Relaxed structures from a DFT study of gaseous Mo(O)HCl; name: chlorohydridooxomolybdenum

They can include metastable forms and fragments. An ion may have rearranged or come apart. Learned potentials proposed many of the starting structures.

The neutral form of Mo(O)HCl (1 Cl, 1 H, 1 Mo and 1 O atoms, triplet), relaxed in ωB97X-D3(BJ):
4
pbc="F F F"
Mo -0.032 -0.106 -0.014
O 0.192 -1.733 0.019
H -1.607 0.314 -0.568
Cl 1.447 1.526 0.564

The anion of Mo(O)HCl (1 Cl, 1 H, 1 Mo and 1 O atoms, charge -1, doublet), relaxed in ωB97X-D3(BJ):
4
pbc="F F F"
Mo -0.06 -0.09 -0.022
O 0.085 -1.749 -0.028
H -1.642 0.42 -0.599
Cl 1.617 1.419 0.649
